Relaxed structures from a DFT study of the Lu vacancy on Lu-terminated CrB-type LuSi(010)

They can include metastable forms and reference structures, such as a clean host or a free molecule. Learned potentials proposed many of the starting structures, and made any amorphous part.

A slab (Lu31Si32), relaxed in r2SCAN with the first 16 atoms held:
63
Lattice="7.4968 -8.2702 0 7.4968 8.2702 0 0 0 23" pbc="T T F"
Lu 8.434 -6.203 6.5
Lu 4.686 -2.068 6.5
Lu 8.434 -2.068 6.5
Lu 12.182 -2.068 6.5
Lu 4.686 2.068 6.5
Lu 8.434 2.068 6.5
Lu 12.182 2.068 6.5
Lu 8.434 6.203 6.5
Si 6.56 -4.135 7.131
Si 10.308 -4.135 7.131
Si 2.811 0 7.131
Si 6.56 0 7.131
Si 10.308 0 7.131
Si 14.056 0 7.131
Si 6.56 4.135 7.131
Si 10.308 4.135 7.131
Si 4.683 -4.133 8.719
Si 8.437 -4.137 8.719
Si 0.939 0 8.737
Si 4.684 0 8.737
Si 8.43 0 8.72
Si 12.187 0 8.72
Si 4.683 4.133 8.719
Si 8.437 4.137 8.718
Lu 6.564 -6.205 9.329
Lu 6.555 -2.066 9.329
Lu 10.308 -2.062 9.326
Lu 6.555 2.066 9.329
Lu 10.308 2.062 9.326
Lu 6.564 6.205 9.329
Lu 2.811 -2.065 9.354
Lu 2.811 2.066 9.354
Lu 4.677 -4.138 11.569
Lu 8.443 -4.132 11.569
Lu 0.948 0 11.634
Lu 4.675 0 11.634
Lu 8.437 0 11.58
Lu 12.18 0 11.58
Lu 4.677 4.139 11.569
Lu 8.443 4.132 11.569
Si 6.57 -6.188 12.21
Si 6.549 -2.082 12.21
Si 10.308 -2.062 12.198
Si 6.549 2.082 12.209
Si 10.308 2.062 12.198
Si 6.57 6.189 12.21
Si 2.811 -2.068 12.267
Si 2.812 2.069 12.267
Si 8.428 -6.23 13.814
Si 4.691 -2.04 13.814
Si 4.692 2.04 13.814
Si 8.428 6.23 13.814
Si 8.43 -2.068 13.853
Si 12.187 -2.068 13.853
Si 8.43 2.068 13.853
Si 12.187 2.068 13.853
Lu 6.56 -4.135 14.324
Lu 10.309 -4.107 14.335
Lu 6.555 0 14.35
Lu 10.308 0 14.336
Lu 14.061 0 14.35
Lu 6.56 4.135 14.324
Lu 10.308 4.108 14.335
